Relaxed structures from a DFT study of an O vacancy near the interface of monoclinic HfO2(001) on amorphous SiO2

They can include metastable forms and reference structures, such as a clean host or a free molecule. Learned potentials proposed many of the starting structures, and made any amorphous part.

A periodic cell (Hf50O177Si39, charge +2), relaxed in HSE06:
266
Lattice="11.4649 0 0 0.1224 11.5557 0 0 0 26.6217" pbc="T T T"
O 0.527 4.068 0.039
O 10.498 1.835 0.095
O 2.902 8.627 0.106
O 7.95 8.844 0.137
O 3.448 11.31 0.106
O 1.192 6.723 0.201
O 6.139 4.131 0.299
O 2.79 2.277 0.526
O 0.618 9.292 0.532
O 7.471 0.259 0.628
O 9.645 5.307 0.567
Hf 5.707 11.411 0.639
O 5.522 6.979 0.778
Hf 3.603 6.758 0.896
Hf 10.021 9.02 0.973
Hf 0.785 2.223 1.202
Hf 7.728 4.514 1.239
Hf 9.138 0.81 1.394
Hf 4.716 3.176 1.363
Hf 0.121 5.573 1.542
Hf 2.414 10.104 1.546
O 3.618 4.889 1.744
Hf 6.837 8.017 1.702
O 1.181 0.29 1.782
O 8.309 2.716 1.801
O 5.827 9.742 1.905
O 10.709 7.388 2.08
O 5.476 1.456 2.368
O 10.139 10.707 2.416
O 0.902 3.782 2.526
O 7.775 6.197 2.505
O 3.308 8.337 2.569
O 10.828 1.754 2.732
O 8.646 8.671 2.736
O 6.302 4.053 2.82
O 1.702 6.24 2.764
O 3.836 10.964 2.815
O 3.566 2.857 3.238
O 8.162 0.587 3.282
O 10.378 5.165 3.274
O 1.289 9.736 3.352
O 5.856 7.605 3.516
Hf 0.226 0.005 3.653
Hf 7.146 2.317 3.669
Hf 2.627 4.587 3.671
Hf 9.521 6.981 3.721
Hf 4.829 9.378 3.733
Hf 3.989 1.062 4.034
Hf 1.752 7.831 3.97
Hf 10.86 3.356 4.148
Hf 8.685 10.336 4.068
Hf 6.305 5.701 4.176
O 1.944 0.828 4.388
O 6.679 10.051 4.433
O 8.854 3.063 4.498
O 4.284 5.443 4.469
O 11.296 7.738 4.681
O 5.888 1.339 5.04
O 1.31 3.627 5.098
O 8.194 5.948 5.134
O 10.583 10.512 5.076
O 11.151 1.467 5.326
O 3.287 8.406 5.251
O 6.593 3.809 5.384
O 2.016 6.098 5.377
O 8.899 8.37 5.388
O 4.45 10.728 5.361
O 3.605 2.007 5.924
O 8.323 11.297 5.907
O 10.493 4.395 5.951
O 5.889 6.628 6.04
Hf 1.598 1.745 6.266
Hf 8.478 4.06 6.345
Hf 6.354 10.975 6.284
Hf 3.875 6.345 6.382
Hf 10.619 8.632 6.419
Hf 9.922 0.443 6.724
Hf 5.333 2.752 6.722
Hf 0.751 5.072 6.787
Hf 7.624 7.314 6.809
Hf 3.292 9.751 6.853
O 2.061 11.342 6.925
O 8.982 2.24 7.132
O 4.343 4.535 7.114
O 6.701 9.128 7.108
O 11.306 6.907 7.225
O 10.861 10.257 7.638
O 6.215 1.041 7.661
O 1.635 3.353 7.695
O 8.559 5.651 7.77
O 4.04 7.961 7.781
O 0.137 1.251 7.94
O 7.018 3.612 7.99
O 2.438 5.918 8.004
O 9.294 8.195 8.025
O 4.806 10.522 7.952
O 1.88 9.19 8.271
O 8.832 0.081 8.513
O 4.292 2.442 8.534
O 11.157 4.716 8.607
O 6.663 7.019 8.688
Hf 7.919 1.872 8.916
Hf 1.08 11.071 8.857
Hf 3.322 4.206 8.969
Hf 5.691 8.78 8.988
Hf 10.221 6.505 9.083
Hf 4.717 0.624 9.312
Hf 0.162 2.89 9.374
Hf 2.479 7.539 9.444
Hf 9.364 9.838 9.4
Hf 7.104 5.184 9.464
O 2.708 0.221 9.596
O 7.394 9.532 9.751
O 9.646 2.433 9.862
O 5.091 4.885 9.855
O 0.526 7.083 9.914
O 11.261 10.136 10.184
O 6.594 0.853 10.264
O 2.03 3.174 10.283
O 8.977 5.366 10.39
O 4.43 7.732 10.386
O 0.473 0.984 10.529
O 7.348 3.289 10.538
O 5.147 10.229 10.516
O 2.828 5.612 10.602
O 9.697 7.924 10.702
O 2.119 8.872 10.995
O 4.31 1.618 11.057
O 8.975 10.958 11.14
O 11.265 3.851 11.244
Hf 2.309 1.214 11.52
O 6.716 6.108 11.51
Hf 9.23 3.615 11.605
Hf 4.709 5.919 11.63
Hf 7.062 10.465 11.636
Hf 0.112 8.252 11.698
Hf 6.132 2.203 11.819
Hf 10.766 11.549 11.843
Hf 3.856 9.466 11.893
Hf 1.56 4.599 12.028
O 3.002 11.131 12.296
Hf 8.404 7.028 12.423
O 7.523 8.76 12.38
O 5.001 3.857 12.485
O 1.48 6.911 12.544
O 11.02 9.837 12.682
O 9.637 1.658 12.795
O 2.541 2.89 12.83
O 7.214 0.675 12.883
O 7.619 3.07 13.044
O 4.008 7.705 12.978
O 0.703 0.654 13.145
O 9.358 4.943 13.084
O 5.443 10.523 13.078
O 3.275 5.395 13.247
O 10.482 7.072 13.151
Si 3.991 3.106 13.549
O 4.78 1.603 13.586
O 0.48 4.808 13.629
Si 2.716 6.891 13.586
Si 8.254 1.706 13.663
Si 10.588 5.592 13.943
Si 5.032 0.059 14.247
O 1.605 9.825 14.255
O 8.084 6.924 14.375
Si 0.832 11.285 14.472
O 10.783 11.017 15.034
O 3.885 3.522 15.055
O 2.304 7.41 15.054
O 3.909 11.071 15.063
O 8.203 1.681 15.277
O 6.144 0.256 15.379
O 10.421 5.386 15.533
Si 1.617 8.805 15.533
O 8.972 9.104 15.548
O 1.509 0.408 15.72
Si 8.24 7.661 15.793
O 11.537 8.652 15.945
Si 10.355 9.777 16.008
Si 6.889 1.391 16.245
Si 2.9 11.132 16.311
O 5.997 2.743 16.416
O 6.781 7.85 16.423
Si 4.606 3.589 16.493
O 2.463 9.6 16.669
O 4.779 5.162 16.773
O 9.055 6.889 16.983
Si 10.278 5.843 17.083
O 3.538 2.968 17.516
O 10.242 10.333 17.498
O 3.42 0.328 17.566
O 0.183 6.552 17.561
O 7.199 0.783 17.701
O 4.589 7.709 17.663
Si 6.096 8.318 17.794
Si 4.22 6.15 17.937
O 6.334 9.902 17.866
O 2.644 5.991 18.137
O 10.033 4.68 18.223
Si 3.087 1.694 18.382
O 1.516 1.707 18.707
Si 7.041 11.081 18.719
Si 1.221 6.362 18.779
Si 10.075 10.59 19.071
O 6.677 7.699 19.188
O 5.01 5.659 19.256
O 10.755 0.375 19.446
O 8.479 10.696 19.368
O 1.34 7.715 19.632
O 3.994 1.726 19.698
Si 10.729 4.377 19.692
O 0.67 5.178 19.726
Si 0.396 1.467 19.855
O 10.759 9.385 19.915
O 5.956 11.374 19.874
O 11.031 2.832 19.997
Si 6.169 6.437 20.055
O 7.407 5.461 20.342
Si 0.735 8.916 20.493
O 1.828 10.121 20.464
Si 4.83 0.774 20.688
O 9.816 4.859 20.942
O 1.191 0.998 21.211
O 5.849 1.696 21.524
O 5.487 6.824 21.486
Si 8.35 4.998 21.563
Si 2.206 11.236 21.587
O 3.809 11.544 21.563
O 5.25 4.186 21.981
O 7.769 3.576 22.149
O 0.554 8.477 22.052
Si 6.268 2.988 22.362
Si 5.05 5.69 22.547
O 8.314 6.15 22.733
O 1.722 10.607 23.03
O 3.55 5.798 23.079
Si 0.765 9.326 23.403
O 6.064 2.474 23.902
O 5.99 5.825 23.863
Si 7.393 6.57 24.005
O 10.797 9.784 23.983
O 10.142 0.68 24.336
O 7.143 8.137 24.283
O 11.253 2.969 24.401
O 1.699 4.703 24.36
Si 3.224 5.157 24.528
O 8.297 10.393 24.517
O 3.531 1.402 24.587
O 1.358 8.405 24.601
O 10.687 5.477 24.776
Si 9.825 10.746 24.806
Si 4.805 2.413 24.878
O 4.112 3.858 24.942
Si 0.329 4.348 25.047
Si 11.1 1.603 25.194
Si 7.295 9.389 25.299
O 8.126 5.998 25.353
O 1.132 1.078 25.699
O 3.481 6.207 25.679
O 5.961 10.172 25.725
Si 9.671 6.192 25.792
Si 2.771 1.081 25.978
O 10.14 7.69 26.06
Si 1.407 8.205 26.189
O 5.207 1.804 26.357
O 9.991 10.754 26.434

A periodic cell (Hf50O177Si39, charge +1, net moment 1 μB), relaxed in HSE06:
266
Lattice="11.4649 0 0 0.1224 11.5557 0 0 0 26.6217" pbc="T T T"
O 10.493 1.838 0.107
O 0.524 4.08 0.053
O 2.886 8.648 0.099
O 7.941 8.845 0.122
O 3.446 11.323 0.107
O 1.189 6.737 0.22
O 6.141 4.153 0.311
O 2.782 2.294 0.528
O 9.635 5.306 0.546
O 0.599 9.303 0.538
O 7.46 0.263 0.628
Hf 5.694 11.415 0.661
O 5.489 7.011 0.756
Hf 3.577 6.785 0.918
Hf 10.001 9.022 0.975
Hf 0.779 2.233 1.219
Hf 7.739 4.507 1.249
Hf 9.128 0.804 1.406
Hf 4.714 3.197 1.384
Hf 0.12 5.587 1.571
Hf 2.406 10.106 1.559
Hf 6.823 8.012 1.691
O 1.181 0.304 1.787
O 8.305 2.705 1.812
O 3.607 4.915 1.758
O 5.834 9.743 1.897
O 10.649 7.37 2.036
O 5.467 1.462 2.369
O 10.131 10.702 2.413
O 0.902 3.784 2.54
O 7.749 6.187 2.486
O 3.288 8.349 2.569
O 10.82 1.756 2.74
O 8.622 8.676 2.73
O 6.297 4.042 2.829
O 1.661 6.267 2.827
O 3.842 10.97 2.802
O 3.553 2.87 3.237
O 8.148 0.575 3.286
O 10.342 5.144 3.253
O 1.281 9.749 3.346
O 5.86 7.596 3.501
Hf 0.218 0.011 3.663
Hf 7.143 2.309 3.68
Hf 2.618 4.616 3.689
Hf 9.501 6.981 3.717
Hf 4.823 9.369 3.742
Hf 3.977 1.067 4.032
Hf 1.756 7.891 4.077
Hf 8.674 10.322 4.087
Hf 10.856 3.362 4.155
Hf 6.307 5.702 4.179
O 1.938 0.829 4.396
O 6.662 10.038 4.448
O 8.852 3.055 4.507
O 4.3 5.423 4.482
O 11.246 7.65 4.607
O 5.873 1.334 5.04
O 1.306 3.643 5.106
O 8.203 5.947 5.128
O 10.561 10.54 5.062
O 3.486 8.34 5.201
O 11.15 1.473 5.334
O 6.598 3.799 5.388
O 2.045 6.098 5.413
O 8.939 8.384 5.385
O 4.408 10.738 5.352
O 3.599 2.03 5.917
O 8.295 11.304 5.916
O 10.494 4.394 5.957
O 5.925 6.62 6.048
Hf 1.595 1.746 6.276
Hf 8.479 4.06 6.348
Hf 6.311 10.969 6.285
Hf 3.907 6.348 6.387
Hf 10.76 8.625 6.373
Hf 9.91 0.432 6.716
Hf 5.326 2.751 6.722
Hf 0.764 5.068 6.792
Hf 7.671 7.339 6.8
Hf 3.192 9.698 6.791
O 2.083 11.389 6.971
O 8.972 2.239 7.133
O 4.358 4.533 7.132
O 6.706 9.132 7.108
O 11.326 6.884 7.23
O 10.876 10.272 7.633
O 6.204 1.037 7.662
O 1.643 3.353 7.707
O 8.564 5.656 7.771
O 4.014 7.958 7.773
O 0.116 1.274 7.945
O 4.76 10.511 7.926
O 7.019 3.617 7.994
O 2.447 5.911 8.029
O 9.34 8.195 8.025
O 1.925 9.237 8.38
O 8.831 0.08 8.514
O 4.285 2.434 8.537
O 11.154 4.712 8.612
O 6.666 7.03 8.684
Hf 7.914 1.87 8.91
Hf 1.076 11.093 8.861
Hf 3.322 4.203 8.976
Hf 5.675 8.792 8.959
Hf 10.226 6.509 9.075
Hf 4.703 0.605 9.295
Hf 0.157 2.892 9.375
Hf 2.481 7.543 9.448
Hf 9.369 9.833 9.374
Hf 7.1 5.196 9.45
O 2.7 0.238 9.625
O 7.39 9.535 9.734
O 9.638 2.435 9.866
O 5.092 4.889 9.859
O 0.525 7.086 9.922
O 11.255 10.134 10.189
O 6.587 0.846 10.257
O 2.022 3.175 10.296
O 8.968 5.372 10.393
O 4.425 7.734 10.385
O 0.464 0.987 10.537
O 7.34 3.289 10.534
O 5.139 10.228 10.505
O 2.83 5.604 10.623
O 9.693 7.917 10.715
O 2.112 8.848 11.048
O 4.31 1.615 11.057
O 8.969 10.951 11.136
O 11.256 3.859 11.249
Hf 2.311 1.208 11.519
O 6.714 6.111 11.513
Hf 9.22 3.619 11.596
Hf 4.707 5.918 11.63
Hf 7.06 10.46 11.614
Hf 0.111 8.247 11.705
Hf 6.126 2.198 11.803
Hf 10.757 11.538 11.835
Hf 3.853 9.462 11.89
Hf 1.554 4.593 12.031
O 3.007 11.13 12.313
Hf 8.405 7.028 12.403
O 7.518 8.757 12.372
O 5 3.854 12.485
O 1.468 6.889 12.56
O 11.014 9.834 12.693
O 9.632 1.651 12.794
O 2.538 2.886 12.836
O 7.205 0.67 12.877
O 7.611 3.067 13.04
O 4.004 7.702 12.984
O 0.694 0.649 13.146
O 9.349 4.94 13.086
O 5.446 10.514 13.076
O 10.48 7.067 13.162
O 3.278 5.389 13.261
Si 3.99 3.103 13.544
O 4.777 1.598 13.588
O 0.472 4.79 13.641
Si 2.714 6.883 13.588
Si 8.246 1.702 13.652
Si 10.582 5.583 13.94
Si 5.029 0.053 14.236
O 1.6 9.821 14.26
O 8.076 6.926 14.368
Si 0.825 11.28 14.467
O 10.782 11.013 15.047
O 3.886 3.513 15.054
O 2.304 7.407 15.059
O 3.912 11.062 15.064
O 8.195 1.678 15.27
O 6.136 0.251 15.378
O 10.412 5.38 15.535
Si 1.614 8.8 15.534
O 8.968 9.101 15.557
O 1.507 0.404 15.716
Si 8.231 7.657 15.783
O 11.535 8.645 15.952
Si 10.354 9.77 16.011
Si 6.885 1.386 16.237
Si 2.897 11.127 16.304
O 5.993 2.738 16.425
O 6.773 7.853 16.42
Si 4.601 3.582 16.491
O 2.458 9.598 16.672
O 4.769 5.157 16.774
O 9.037 6.881 16.982
Si 10.263 5.838 17.079
O 3.53 2.966 17.515
O 10.24 10.322 17.504
O 3.412 0.325 17.564
O 0.163 6.553 17.567
O 7.198 0.776 17.695
O 4.579 7.706 17.658
Si 6.086 8.314 17.79
Si 4.205 6.148 17.932
O 6.321 9.9 17.874
O 2.628 5.993 18.13
O 10.023 4.674 18.22
Si 3.078 1.691 18.378
O 1.507 1.705 18.704
Si 7.034 11.081 18.717
Si 1.206 6.363 18.778
Si 10.068 10.586 19.074
O 6.662 7.692 19.185
O 4.987 5.658 19.255
O 10.745 0.374 19.447
O 8.472 10.693 19.368
O 1.329 7.713 19.634
O 3.983 1.725 19.695
Si 10.717 4.375 19.689
O 0.658 5.176 19.725
Si 0.389 1.466 19.854
O 10.752 9.385 19.924
O 5.954 11.385 19.874
O 11.024 2.831 19.997
Si 6.15 6.432 20.054
O 7.386 5.453 20.331
Si 0.729 8.915 20.5
O 1.822 10.119 20.463
Si 4.823 0.781 20.689
O 9.799 4.859 20.934
O 1.186 0.996 21.207
O 5.836 1.709 21.524
O 5.47 6.826 21.482
Si 8.333 5.005 21.558
Si 2.2 11.234 21.588
O 3.804 11.543 21.559
O 5.234 4.195 21.988
O 0.551 8.476 22.056
O 7.754 3.586 22.152
Si 6.253 2.997 22.372
Si 5.037 5.7 22.557
O 8.298 6.174 22.707
O 1.718 10.606 23.028
O 3.541 5.814 23.092
Si 0.752 9.33 23.409
O 6.056 2.479 23.907
O 5.991 5.84 23.858
Si 7.391 6.595 23.994
O 10.782 9.803 23.964
O 10.137 0.693 24.339
O 7.128 8.16 24.265
O 11.241 2.979 24.416
O 1.7 4.689 24.366
Si 3.216 5.17 24.545
O 8.286 10.408 24.508
O 3.527 1.423 24.596
O 1.336 8.411 24.608
O 10.698 5.492 24.772
Si 9.814 10.759 24.805
Si 4.802 2.428 24.895
O 4.123 3.881 24.942
Si 0.327 4.354 25.063
Si 11.094 1.61 25.208
O 8.136 6.02 25.324
Si 7.282 9.406 25.297
O 1.128 1.083 25.697
O 3.458 6.221 25.692
O 5.951 10.192 25.721
Si 9.675 6.207 25.785
Si 2.766 1.094 25.988
O 10.141 7.708 26.035
Si 1.388 8.217 26.201
O 5.204 1.825 26.371
O 9.98 10.759 26.427

A periodic cell (Hf50O177Si39), relaxed in HSE06:
266
Lattice="11.4649 0 0 0.1224 11.5557 0 0 0 26.6217" pbc="T T T"
O 10.507 1.834 0.115
O 0.537 4.082 0.063
O 2.888 8.65 0.086
O 7.953 8.84 0.114
O 3.463 11.328 0.094
O 1.19 6.739 0.218
O 6.171 4.158 0.317
O 2.792 2.3 0.524
O 9.643 5.303 0.536
O 0.602 9.308 0.524
O 7.468 0.266 0.625
Hf 5.701 11.415 0.684
O 5.477 7.024 0.756
Hf 3.567 6.794 0.95
Hf 10.01 9.02 0.982
Hf 0.793 2.232 1.231
Hf 7.768 4.495 1.262
Hf 9.136 0.794 1.417
Hf 4.737 3.204 1.397
Hf 2.421 10.104 1.55
Hf 0.141 5.592 1.594
Hf 6.834 8 1.687
O 1.199 0.311 1.783
O 8.323 2.692 1.823
O 3.629 4.915 1.763
O 5.871 9.743 1.896
O 10.645 7.362 2.022
O 5.484 1.46 2.366
O 10.14 10.693 2.409
O 7.76 6.178 2.479
O 0.914 3.776 2.55
O 3.311 8.366 2.553
O 10.831 1.746 2.745
O 8.628 8.673 2.729
O 6.315 4.029 2.833
O 1.681 6.267 2.831
O 3.87 10.977 2.775
O 3.563 2.866 3.235
O 10.345 5.132 3.248
O 8.152 0.561 3.29
O 1.283 9.748 3.299
O 5.886 7.588 3.494
Hf 0.228 0 3.667
Hf 7.152 2.296 3.691
Hf 2.627 4.626 3.701
Hf 9.511 6.984 3.726
Hf 4.838 9.361 3.74
Hf 3.978 1.06 4.032
Hf 1.771 7.942 4.13
Hf 8.673 10.304 4.11
Hf 10.866 3.355 4.16
Hf 6.325 5.701 4.183
O 1.944 0.819 4.398
O 8.863 3.044 4.512
O 4.331 5.402 4.482
O 6.661 10.026 4.464
O 11.261 7.612 4.577
O 5.867 1.322 5.038
O 1.311 3.633 5.106
O 8.226 5.94 5.126
O 10.556 10.557 5.053
O 3.594 8.281 5.158
O 11.158 1.469 5.339
O 4.375 10.721 5.341
O 6.612 3.784 5.389
O 2.078 6.059 5.413
O 8.987 8.383 5.38
O 3.601 2.036 5.913
O 8.281 11.303 5.926
O 10.505 4.387 5.96
O 5.96 6.609 6.05
Hf 1.598 1.741 6.28
Hf 8.489 4.058 6.349
Hf 10.909 8.629 6.344
Hf 6.273 10.957 6.295
Hf 3.932 6.351 6.377
Hf 9.903 0.42 6.709
Hf 5.327 2.751 6.718
Hf 3.046 9.63 6.707
Hf 0.782 5.063 6.788
Hf 7.718 7.354 6.795
O 2.097 11.411 6.998
O 8.976 2.239 7.136
O 4.371 4.532 7.14
O 6.729 9.126 7.103
O 11.335 6.866 7.233
O 10.881 10.282 7.633
O 6.213 1.049 7.657
O 1.653 3.35 7.712
O 8.577 5.654 7.773
O 3.985 7.965 7.753
O 0.11 1.285 7.949
O 4.789 10.517 7.922
O 7.024 3.623 7.992
O 2.454 5.903 8.036
O 9.357 8.184 8.051
O 1.93 9.255 8.422
O 8.831 0.08 8.518
O 4.286 2.428 8.536
O 11.158 4.705 8.614
O 6.664 7.032 8.673
Hf 7.912 1.869 8.901
Hf 5.663 8.807 8.924
Hf 1.076 11.104 8.861
Hf 3.327 4.198 8.971
Hf 10.232 6.51 9.069
Hf 4.705 0.587 9.275
Hf 0.158 2.892 9.371
Hf 7.1 5.207 9.434
Hf 2.483 7.544 9.435
Hf 9.37 9.827 9.356
O 2.702 0.24 9.64
O 7.387 9.53 9.729
O 9.638 2.434 9.87
O 5.095 4.89 9.858
O 0.528 7.088 9.925
O 6.587 0.839 10.25
O 11.25 10.13 10.193
O 2.021 3.174 10.301
O 8.962 5.375 10.397
O 4.419 7.732 10.373
O 0.465 0.986 10.54
O 7.337 3.288 10.528
O 5.136 10.225 10.503
O 2.83 5.597 10.627
O 9.695 7.908 10.735
O 4.314 1.609 11.059
O 2.11 8.843 11.062
O 8.967 10.944 11.138
O 11.254 3.864 11.251
Hf 2.319 1.205 11.513
O 6.713 6.117 11.512
Hf 9.216 3.622 11.585
Hf 4.708 5.923 11.617
Hf 7.06 10.451 11.601
Hf 0.114 8.248 11.702
Hf 6.125 2.195 11.787
Hf 10.754 11.531 11.826
Hf 3.848 9.462 11.881
Hf 1.555 4.588 12.024
O 3.011 11.131 12.328
Hf 8.411 7.027 12.386
O 7.522 8.753 12.377
O 5.004 3.852 12.48
O 1.467 6.884 12.563
O 11.021 9.835 12.701
O 9.631 1.646 12.792
O 2.538 2.885 12.838
O 7.199 0.669 12.873
O 7.61 3.067 13.034
O 4.004 7.707 12.983
O 0.687 0.65 13.148
O 9.352 4.936 13.086
O 5.448 10.507 13.075
O 10.484 7.066 13.174
O 3.285 5.39 13.26
Si 3.993 3.102 13.535
O 4.776 1.597 13.592
Si 8.243 1.701 13.639
O 0.478 4.785 13.645
Si 2.718 6.882 13.581
Si 10.587 5.578 13.934
Si 5.029 0.05 14.227
O 1.601 9.818 14.263
O 8.074 6.919 14.365
Si 0.821 11.275 14.46
O 3.891 3.516 15.047
O 2.309 7.403 15.058
O 10.783 11.008 15.056
O 3.917 11.057 15.067
O 8.192 1.677 15.262
O 6.133 0.246 15.377
O 10.414 5.37 15.533
Si 1.617 8.794 15.531
O 8.969 9.093 15.562
O 1.505 0.399 15.712
Si 8.23 7.648 15.775
O 11.538 8.637 15.955
Si 10.356 9.761 16.01
Si 6.884 1.382 16.226
Si 2.895 11.123 16.296
O 5.993 2.734 16.428
O 6.774 7.851 16.422
Si 4.601 3.579 16.483
O 2.458 9.593 16.672
O 4.77 5.153 16.778
O 9.031 6.87 16.98
Si 10.259 5.831 17.072
O 3.526 2.963 17.505
O 10.241 10.31 17.507
O 3.404 0.319 17.563
O 0.155 6.549 17.569
O 7.202 0.774 17.687
O 4.577 7.704 17.655
Si 6.085 8.312 17.788
Si 4.202 6.146 17.929
O 6.319 9.898 17.876
O 2.623 5.994 18.126
O 10.023 4.664 18.215
Si 3.075 1.689 18.369
O 1.503 1.709 18.699
Si 7.034 11.083 18.711
Si 1.202 6.361 18.775
Si 10.067 10.583 19.072
O 6.655 7.692 19.187
O 4.977 5.661 19.258
O 10.744 0.373 19.442
O 8.471 10.694 19.367
O 1.324 7.711 19.632
O 3.979 1.728 19.688
Si 10.714 4.372 19.685
O 0.657 5.172 19.722
Si 0.388 1.464 19.851
O 10.75 9.387 19.928
O 5.957 11.395 19.869
O 11.021 2.828 19.998
Si 6.141 6.433 20.056
O 7.38 5.452 20.323
Si 0.729 8.914 20.5
O 1.824 10.117 20.456
Si 4.823 0.789 20.683
O 9.793 4.86 20.924
O 1.187 0.992 21.2
O 5.832 1.722 21.516
O 5.465 6.828 21.483
O 3.806 11.544 21.549
Si 8.329 5.013 21.552
Si 2.203 11.231 21.584
O 5.231 4.203 21.993
O 7.752 3.594 22.146
O 0.555 8.475 22.054
Si 6.251 3.005 22.376
Si 5.039 5.707 22.569
O 8.3 6.191 22.687
O 1.724 10.601 23.02
O 3.548 5.829 23.11
Si 0.754 9.329 23.411
O 6.065 2.478 23.904
O 6.009 5.848 23.855
Si 7.405 6.612 23.989
O 10.785 9.812 23.952
O 10.146 0.698 24.341
O 7.132 8.174 24.256
O 11.246 2.982 24.428
O 1.718 4.673 24.372
O 8.293 10.413 24.503
O 3.538 1.438 24.595
Si 3.225 5.177 24.566
O 1.338 8.407 24.601
O 10.721 5.496 24.77
Si 9.82 10.764 24.808
Si 4.816 2.436 24.906
O 4.151 3.894 24.939
Si 0.342 4.354 25.076
Si 11.105 1.61 25.218
O 8.16 6.031 25.302
Si 7.288 9.415 25.301
O 1.142 1.078 25.685
O 3.456 6.224 25.712
O 5.959 10.201 25.725
Si 9.695 6.212 25.784
Si 2.777 1.101 25.988
O 10.156 7.716 26.023
Si 1.389 8.217 26.198
O 5.218 1.835 26.375
O 9.987 10.759 26.424
